Relaxed structures: amorphous Zr53Si33Nb9W5

A learned potential made each cell by melting and quenching, and DFT then relaxed it at 0 K.

A cell of the glass, with its volume free (Nb8Si32W5Zr51), relaxed in r2SCAN:
96
Lattice="12.269 0 0 0 12.269 0 0 0 12.269" pbc="T T T"
Zr 10.12 3.926 0.289
Si 5.849 9.99 0.349
Zr 10.827 11.247 0.4
Zr 0.378 7.953 0.629
Si 9.245 1.449 0.89
Si 2.178 1.998 0.876
Zr 6.82 3.091 0.879
Zr 1.071 4.728 1.016
Zr 5.874 6.955 1.275
Zr 1.681 11.531 1.312
Nb 11.786 1.72 1.36
Si 8.252 5.44 1.457
Si 2.893 6.898 1.61
Zr 9.758 8.583 1.687
Zr 3.867 4.384 1.999
Si 6.495 12.012 2.038
W 10.757 5.949 2.191
Zr 4.398 1.255 2.426
Si 2.062 8.978 2.505
Nb 7.217 9.594 2.522
Zr 4.446 10.317 2.893
Si 11.796 3.789 3.002
Zr 9.166 3.3 3.083
Si 11.869 12.073 3.071
W 11.924 9.499 3.23
Zr 9.157 12.222 3.168
Si 6.968 1.775 3.44
W 6.381 4.283 3.375
Zr 1.073 6.241 3.646
Zr 1.861 2.175 3.673
Zr 8.052 6.758 3.67
Zr 4.233 7.185 4.024
Si 10.692 7.392 4.184
Zr 1.632 11.058 4.466
Zr 9.224 9.58 4.712
Si 3.246 4.559 4.788
Zr 6.432 11.774 4.794
Si 1.996 8.495 4.919
Si 3.818 0.121 4.994
Zr 11.372 1.851 5.06
Zr 4.947 2.479 5.095
Si 8.302 4.64 5.297
Zr 10.922 4.918 5.42
Zr 6.568 8.703 5.398
Nb 11.416 11.358 5.655
Nb 8.073 2.17 5.806
Si 1.098 3.715 5.95
Zr 5.858 5.245 6.022
Zr 11.901 8.558 6.306
Nb 8.951 11.95 6.336
Zr 9.022 6.961 6.49
Zr 2.144 6.358 6.603
Zr 3.911 9.942 6.582
Zr 1.836 0.871 6.842
Si 4.578 7.368 6.786
Si 1.209 10.555 7.214
Si 6.691 10.668 7.36
Si 10.272 1.657 7.623
Si 6.123 2.989 7.587
Zr 3.388 3.489 7.571
Zr 4.924 0.532 7.694
Zr 9.155 9.56 8.002
Zr 8.574 4.205 8.153
Zr 11.572 6.229 8.267
Zr 6.615 7.798 8.447
Zr 0.263 3.107 8.587
Zr 7.867 0.776 8.693
Zr 11.616 11.544 8.881
Nb 4.905 5.439 9.019
Si 2.113 5.59 9.119
W 3.763 8.014 9.123
Si 9.072 6.971 9.198
Zr 1.203 8.29 9.306
Si 2.96 1.444 9.371
Zr 2.719 10.994 9.417
Zr 5.724 10.403 9.916
Si 10.488 4.441 10.005
Zr 5.552 2.53 10.191
Si 9.274 11.029 10.301
Zr 10.866 8.677 10.436
Zr 10.422 1.47 10.548
Si 8.128 2.69 10.767
Zr 2.752 3.617 10.91
W 0.229 5.682 10.884
Si 5.497 7.519 10.898
Nb 1.014 0.738 11.009
Zr 7.63 5.458 10.954
Si 0.701 10.313 11.194
Zr 7.992 8.687 11.343
Si 0.107 3.135 11.352
Nb 3.028 6.455 11.395
Si 5.1 4.843 11.696
Zr 7.445 12.224 11.833
Zr 4.191 0.145 11.856
Si 10.236 6.608 12.026
Zr 3.302 9.184 12.008

A cell of the glass, with its volume free (Nb10Si33W5Zr54), relaxed in r2SCAN:
102
Lattice="12.5139 0 0 0 12.5139 0 0 0 12.5139" pbc="T T T"
Si 4.944 10.63 0.013
Zr 12.352 5.032 0.121
Nb 1.312 2.008 0.28
Zr 11.145 2.189 0.553
Si 2.349 4.337 0.74
Si 4.463 5.63 0.665
Si 10.294 6.58 0.726
Zr 12.378 11.614 0.829
Zr 2.762 9.464 0.962
Si 7.08 8.815 1.123
Si 7.122 2.329 1.26
Zr 0.017 8.148 1.425
Zr 3.192 12.473 1.603
Zr 9.173 3.853 1.756
Zr 9.698 9.125 1.886
Zr 9.121 0.319 1.985
Zr 7.889 6.364 2.061
Si 5.191 1.489 2.279
Si 0.328 3.712 2.428
Zr 6.319 11.036 2.531
Zr 4.828 7.684 2.649
W 0.642 1.201 2.696
Zr 5.718 4.271 2.722
Zr 2.049 6 2.828
Zr 2.97 2.775 3.144
Nb 11.174 5.786 3.137
Zr 1.071 10.936 3.177
Si 3.805 10.335 3.309
Si 7.392 8.492 3.52
Si 11.177 12.122 3.735
Zr 10.774 2.528 3.896
Si 11.444 8.447 4.045
Zr 7.278 1.732 4.072
Nb 1.838 8.692 4.109
Nb 8.467 4.403 4.569
Zr 4.406 0.183 4.662
Si 3.785 4.977 4.655
W 9.233 7.017 4.697
Zr 9.193 9.995 4.937
Zr 0.825 4.011 5.108
Zr 6.243 6.358 5.167
Si 7.087 11.81 5.169
Si 3.645 7.348 5.317
Zr 5.6 9.439 5.254
Zr 0.804 0.882 5.367
Nb 0.48 6.822 5.541
Si 2.509 11.007 5.502
Si 10.79 5.137 5.727
Zr 12.365 10.431 5.839
Zr 9.604 0.286 5.9
Zr 5.652 3.42 5.943
Si 3.094 2.25 6.138
Si 7.882 8.055 6.66
Si 8.112 2.619 6.766
Nb 10.758 2.687 6.869
Zr 10.762 7.944 7.124
Si 4.475 10.905 7.11
Zr 2.407 8.94 7.178
Zr 5.928 0.764 7.292
Nb 8.433 5.27 7.381
Zr 2.926 5.646 7.391
Si 10.217 10.619 7.445
Si 11.987 0.183 7.652
Zr 7.506 10.653 7.806
Si 5.711 5.257 7.906
Zr 0.959 2.66 7.962
Zr 5.226 7.957 7.998
Zr 2.462 12.433 8.047
Zr 11.545 5.052 8.411
Si 0.733 7.172 8.358
Zr 3.883 3.173 8.648
Si 9.37 3.116 8.987
Zr 12.444 10.119 9.056
Zr 9.689 0.131 9.188
Si 9.535 6.768 9.264
Zr 6.701 3.11 9.367
W 9.529 9.285 9.528
Si 7.029 0.185 9.733
W 7.069 6.34 9.768
Si 6.991 8.922 9.82
Zr 4.999 10.771 9.751
Si 4.546 0.943 9.871
Zr 2.72 8.254 9.955
Nb 11.643 2.781 10.228
Si 2.13 1.88 10.288
Zr 1.706 4.665 10.28
Nb 4.506 5.609 10.297
Zr 12.458 0.302 10.495
Zr 11.729 7.391 10.736
Zr 9.538 4.83 11.122
Zr 2.615 11.798 11.243
Zr 8.528 1.926 11.464
W 10.789 10.064 11.515
Nb 8.538 7.761 11.635
Si 0.816 9.514 11.635
Zr 7.768 10.778 11.67
Zr 5.323 7.979 11.754
Si 10.093 12.365 11.987
Zr 6.752 4.626 12.123
Zr 5.906 0.486 12.208
Zr 4.201 2.748 12.209
Zr 2.155 6.918 12.304

A cell of the glass, with its volume free (Nb8Si33W5Zr52), relaxed in r2SCAN:
98
Lattice="12.3519 0 0 0 12.3519 0 0 0 12.3519" pbc="T T T"
Zr 9.899 0.908 0.009
Si 4.677 1.459 0.058
Nb 7.033 2.45 0.101
Si 0.127 6.833 0.289
W 7.171 5.101 0.361
Zr 11.181 9.345 0.603
Zr 2.269 2.919 0.836
Zr 2.959 11.795 0.807
Zr 6.457 11.518 1.021
W 4.879 4.195 1.133
W 4.054 9.471 1.343
Si 11.886 2.258 1.37
Zr 2.933 6.344 1.461
Zr 5.789 7.298 1.582
Si 9.429 11.234 1.715
Zr 8.367 8.839 1.793
W 0.347 4.858 1.925
Zr 1.336 8.845 2.138
Zr 0.089 11.914 2.073
Si 7.95 1.384 2.211
Zr 9.847 3.815 2.248
Si 7.104 3.634 2.448
Si 8.255 6.182 2.544
Zr 5.111 1.737 2.837
Zr 10.939 6.949 2.792
Si 2.397 1.187 2.913
Si 6.037 9.458 3.11
Si 4.85 11.416 3.214
Nb 10.222 0.862 3.295
Si 1.361 6.467 3.738
Zr 7.57 11.598 3.837
Zr 0.294 2.395 3.997
Zr 5.801 5.248 4.035
Zr 3.747 8.063 3.985
Zr 2.448 11.077 4.021
Zr 2.806 4.119 4.051
Zr 10.273 10.077 4.058
Nb 7.739 2.452 4.737
Si 10.212 2.974 4.855
Nb 8.75 5.17 4.91
Zr 7.583 8.123 4.859
Zr 0.4 8.657 5.011
Zr 11.788 5.211 5.295
Si 5.03 2.928 5.356
Si 10.228 7.527 5.363
Zr 12.317 11.902 5.445
Zr 2.862 1.254 5.639
Nb 5.214 10.225 5.672
Nb 9.483 0.351 5.914
Zr 6.027 0.588 6.225
Si 2.737 9.512 6.171
Si 4.424 5.098 6.344
Si 7.86 10.564 6.335
Si 1.176 3.385 6.441
Zr 2.295 6.644 6.486
Si 4.922 7.761 6.452
Si 6.841 6.243 6.57
Si 11.998 7.29 7.303
Si 8.038 1.8 7.516
Zr 10.477 2.838 7.536
Zr 6.549 3.872 7.521
Zr 10.104 9.382 7.483
Zr 9.426 6.184 7.555
Nb 3.441 11.788 7.721
Si 11.12 11.998 7.84
Zr 3.491 3.047 7.951
Zr 0.81 9.812 7.98
Zr 6.969 8.569 8.11
Si 5.879 11.026 8.172
Zr 0.981 1.184 8.416
Zr 0.364 4.915 8.567
Zr 3.833 9.118 8.638
Zr 4.66 6.264 8.845
Zr 8.579 11.919 8.772
Si 1.732 7.336 9.054
Zr 5.823 1.215 9.275
Si 10.91 1.316 9.834
Si 10.145 5.104 9.839
Si 8.933 7.697 9.754
Si 2.085 11.266 9.937
Nb 7.299 5.52 10.011
Zr 8.559 2.849 10.099
Zr 11.592 7.585 10.083
Zr 11.49 10.909 10.295
W 3.254 1.04 10.403
Si 1.852 3.111 10.358
Zr 4.777 3.587 10.679
Zr 4.966 10.866 10.815
Si 7.519 0.216 11.124
Zr 2.194 5.653 11.113
Zr 6.686 8.115 11.211
Zr 8.872 10.037 11.305
Zr 0.654 0.806 11.547
Zr 11.742 3.846 11.528
Si 4.047 8.121 11.524
Zr 1.625 9.044 11.493
Si 5.007 5.97 11.617
Zr 9.561 6.514 12.284

A cell of the glass, with its volume free (Nb10Si33W5Zr54), relaxed in r2SCAN:
102
Lattice="12.539 0 0 0 12.539 0 0 0 12.539" pbc="T T T"
W 4.867 5.054 0.131
Si 1.398 7.148 0.236
Zr 5.582 8.826 0.303
Si 5.698 1.104 0.365
Zr 3.681 11.849 0.429
Zr 11.694 5.625 0.515
Nb 0.725 11.432 0.657
Zr 10.174 10.98 0.846
Zr 7.493 6.015 1.08
Zr 11.901 8.559 1.393
Zr 3.813 2.852 1.565
Nb 6.969 11.761 1.563
Zr 7.24 2.872 1.7
Nb 2.985 5.88 1.829
Zr 2.558 8.979 1.965
Si 0.956 4.037 2.154
Zr 9.983 0.904 2.258
Zr 0.828 1.338 2.306
Zr 10.279 3.982 2.331
Si 9.94 6.872 2.267
Zr 8.121 9.007 2.296
Si 4.967 10.281 2.544
Si 5.405 5.02 2.691
Si 2.447 11.651 2.803
Nb 4.79 0.457 3.242
Zr 12.267 11.141 3.242
Zr 12.523 6.236 3.492
Si 7.447 0.683 3.612
Zr 5.244 7.706 3.893
Zr 7.952 5.855 4
Si 0.661 8.819 3.956
Si 2.52 7.21 4.154
Nb 10.651 8.565 4.235
Nb 6.144 3.051 4.272
Zr 3.113 4.36 4.383
Zr 9.19 2.63 4.561
Zr 12.328 3.197 4.847
Zr 9.29 11.271 4.77
Si 11.39 0.574 4.883
Zr 6.234 10.65 4.927
Zr 1.715 0.603 5.039
Si 8.056 8.572 4.973
Zr 2.942 9.914 5.067
Si 4.106 2.014 5.338
Si 5.58 5.342 5.361
Si 4.22 12.214 5.702
Si 1.134 5.369 5.911
Zr 10.531 5.703 5.863
W 12.385 10.41 5.928
Zr 6.562 1.037 6.179
W 3.628 6.683 6.327
Nb 0.549 7.817 6.323
Nb 7.811 4.155 6.426
Si 4.959 8.84 6.707
W 9.511 1.052 6.792
Si 1.591 3.097 6.912
Zr 9.78 8.741 7.043
Zr 6.949 6.932 7.089
Si 10.222 3.363 7.205
Si 1.83 11.32 7.309
Si 10.444 11.261 7.398
Zr 4.824 3.755 7.537
Zr 12.36 0.89 7.609
Zr 3.203 1.154 7.72
Zr 7.713 11.614 7.89
Nb 12.26 4.534 7.97
Nb 4.644 11.198 8.034
Si 11.479 7.002 8.126
Zr 2.773 8.889 8.472
Zr 2.204 5.695 8.569
Si 4.666 6.77 8.645
Si 5.682 1.105 8.744
Si 6.976 4.692 8.774
Zr 12.397 9.906 8.751
Zr 8.053 2.274 8.859
Zr 9.524 5.348 9.095
Si 9.822 0.258 9.201
Si 8.564 7.827 9.288
Zr 6.213 9.128 9.336
W 10.778 2.474 9.64
Zr 1.222 2.606 9.714
Zr 9.42 10.32 9.972
Zr 2.24 12.02 9.991
Si 4.201 4.686 10.227
Zr 0.02 7.178 10.517
Si 11.909 4.476 10.637
Zr 6.646 6.448 10.657
Si 4.139 10.102 10.703
Zr 4.038 1.947 10.779
Zr 6.12 11.92 10.802
Zr 11.888 12.446 10.844
Zr 6.485 3.331 11.204
Zr 3.612 7.211 11.183
Si 11.547 9.683 11.444
Zr 1.675 9.559 11.538
Zr 8.752 0.762 11.76
Zr 9.292 3.905 11.876
Zr 1.959 4.445 11.973
Zr 9.322 7.857 11.985
Si 1.793 1.288 12.166
Si 7.833 10.265 12.173
Zr 11.831 2.451 12.473

A cell of the glass, with its volume free (Nb8Si33W5Zr52), relaxed in r2SCAN:
98
Lattice="12.3372 0 0 0 12.3372 0 0 0 12.3372" pbc="T T T"
Zr 5.379 2.743 0.044
Zr 4.606 11.116 0.012
W 9.999 2.498 0.128
Si 3.12 1.144 0.286
Zr 2.096 8.442 0.261
Si 7.938 3.992 0.379
Si 12.213 4.008 0.439
Zr 0.187 1.402 0.668
Si 11.806 7.838 0.715
Si 9.398 0.004 0.904
Zr 4.094 5.98 1.103
Zr 7.338 7.609 1.153
Si 0.15 10.149 1.268
Si 4.449 8.704 1.42
Si 6.952 11.773 1.567
Zr 2.705 3.234 2.035
Zr 0.743 5.868 2.049
Zr 9.776 9.743 1.991
Zr 7.723 1.945 2.157
W 4.31 0.301 2.326
Si 10.218 6.943 2.287
W 2.59 10.476 2.33
Zr 9.907 4.254 2.369
Si 10.363 1.516 2.527
Zr 6.811 4.863 2.705
Si 5.204 2.633 2.937
Si 1.883 0.686 3.059
Zr 6.017 9.921 3.265
Zr 0.155 2.866 3.363
Si 5.716 7.15 3.408
Zr 0.069 8.46 3.423
Zr 11.962 11.751 3.436
Zr 3.04 7.894 3.783
Zr 8.966 11.887 3.787
Nb 4.356 4.938 4.178
Zr 6.225 0.335 4.318
Zr 8.551 7.526 4.42
Zr 1.735 4.821 4.834
Zr 11.23 5.708 4.795
Si 10.517 9.792 4.811
Zr 3.424 1.931 4.885
Nb 9.975 2.368 4.943
Si 8.634 4.635 4.917
Zr 3.342 11.119 4.859
W 6.608 2.922 4.977
Nb 0.586 0.93 5.748
Zr 5.598 8.28 5.87
Si 0.996 7.389 5.974
Zr 0.836 10.196 6.035
Si 12.1 3.422 6.134
Zr 6.412 5.54 6.132
Si 8.304 0.782 6.191
Zr 8.224 10.296 6.222
Si 5.665 10.816 6.154
Si 3.046 8.636 6.517
Si 4.662 3.529 6.586
Nb 10.642 11.767 6.614
Zr 3.338 5.951 6.915
Si 7.949 7.64 7.147
Si 2.642 0.198 7.158
Zr 10.883 8.341 7.226
Zr 5.377 0.841 7.353
Zr 7.542 3.035 7.488
Zr 9.671 5.286 7.551
Nb 0.27 5.489 7.587
Zr 1.959 2.766 7.84
Zr 10.77 2.009 7.992
Zr 3.964 10.434 8.25
Nb 6.831 9.692 8.503
Nb 5.395 7.302 8.638
Zr 0.501 11.478 8.662
Zr 8.254 0.244 8.843
Si 7.19 5.409 8.808
Zr 1.627 7.927 8.816
Si 9.71 10.271 9.003
Zr 4.802 4.064 9.193
Si 2.117 5.068 9.249
Si 11.233 6.7 9.481
Si 6.182 1.844 9.76
Zr 8.53 7.608 9.83
Zr 3.448 0.731 9.933
Si 0.696 1.492 10.044
Si 5.906 11.676 9.967
Zr 11.797 3.895 10.089
Zr 8.489 3.305 10.154
Si 2.453 10.002 10.371
Zr 10.558 0.256 10.713
Si 3.539 6.395 10.656
Zr 11.628 9.186 10.733
Zr 5.156 8.644 10.934
Nb 0.808 6.167 11.313
Zr 2.428 3.497 11.404
Zr 6.311 5.72 11.351
Zr 8.055 10.481 11.389
W 7.42 0.855 11.76
Zr 1.241 11.686 11.782
Zr 10.119 5.742 11.942
Si 9.502 8.35 12.157

A cell of the glass, with its volume free (Nb10Si33W5Zr54), relaxed in r2SCAN:
102
Lattice="12.5354 0 0 0 12.5354 0 0 0 12.5354" pbc="T T T"
Zr 7.572 4.296 0.139
Si 6.863 11.007 0.061
Zr 10.822 7.211 0.33
Nb 12.509 2.439 0.362
Nb 1.403 6.049 0.454
Si 5.282 0.442 0.634
Zr 9.462 11.985 0.824
Zr 2.732 1.343 0.877
Si 7.7 7.007 0.937
Zr 12.421 12.204 0.869
Nb 3.451 7.656 1.137
Zr 1.08 9.027 1.207
Zr 4.451 10.396 1.218
Si 8.592 2.124 1.276
Zr 10.733 4.276 1.333
Zr 4.119 4.95 1.305
Si 10.959 9.833 1.54
Zr 5.909 2.684 1.926
Nb 1.227 3.987 2.123
Si 2.179 11.427 2.106
Zr 7.959 9.389 2.262
Si 12.345 6.322 2.383
Si 6.708 5.357 2.628
Zr 7.205 0.026 2.722
Zr 10.719 1.668 2.814
Nb 5.337 7.628 2.84
Si 3.519 2.835 3.039
Zr 9.543 6.445 3.097
Zr 4.175 0.245 3.3
Nb 2.36 6.593 3.493
Si 5.621 10.34 3.621
Nb 9.983 11.273 3.581
Zr 8.326 3.567 3.836
Zr 11.981 8.527 3.868
Zr 0.361 11.229 3.923
Zr 1.146 1.664 3.963
Zr 2.997 9.488 4.156
Si 2.358 4.16 4.498
Nb 5.011 4.648 4.595
Zr 12.266 5.034 4.666
Si 9.402 8.77 4.66
Si 6.143 2.064 4.78
W 7.739 10.57 4.907
Si 11.372 0.451 5.085
Zr 7.376 6.821 5.116
Si 4.484 7.197 5.291
Zr 8.584 0.866 5.475
Si 2.609 12.108 5.456
W 5.625 12.199 5.557
Si 9.637 5.085 5.811
Si 0.98 7.346 5.812
Zr 3.673 2.087 6.165
Zr 10.886 2.694 6.232
Si 1.122 3.185 6.325
Zr 5.573 9.519 6.48
Zr 10.475 10.877 6.454
Zr 10.77 7.59 6.631
Zr 0.964 9.998 6.624
Zr 2.82 5.447 6.733
Zr 7.201 3.851 6.907
W 8.223 8.842 7.053
Si 7.761 11.496 7.233
Zr 0.767 0.612 7.298
Nb 3.105 8.352 7.347
Si 8.468 6.314 7.633
Zr 12.163 5.027 7.662
Zr 5.716 6.865 7.806
Zr 3.618 11.435 7.887
Zr 6.05 0.972 8.253
Zr 9.26 0.852 8.599
Zr 0.876 7.221 8.567
Si 11.788 9.456 8.588
Zr 4.814 4.006 8.657
Zr 9.719 4.117 8.809
Si 3.523 1.371 9.02
Zr 1.927 3.488 8.953
W 9.426 10.056 8.99
Si 11.788 2.241 9.077
W 11.74 11.936 9.317
Si 7.574 8.23 9.444
Si 4.492 9.273 9.4
Zr 10.347 7.269 9.676
Zr 6.876 10.865 9.733
Si 7.408 2.824 9.795
Zr 1.698 9.98 9.887
Zr 7.446 5.712 10.108
Zr 3.061 6.166 10.448
Zr 1.331 0.821 10.624
Si 9.44 11.844 10.734
Zr 12.347 4.773 10.827
Zr 4.414 11.881 10.876
Si 0.437 7.631 11.196
Zr 4.779 2.592 11.26
Zr 10.157 2.062 11.387
Si 9.79 5.066 11.368
Si 5.277 5.284 11.436
Zr 11.533 10.06 11.36
Nb 7.367 0.956 11.703
Zr 5.774 8.14 11.692
Zr 8.726 9.116 11.691
Si 2.243 3.703 11.96
Si 2.189 11.251 12.275
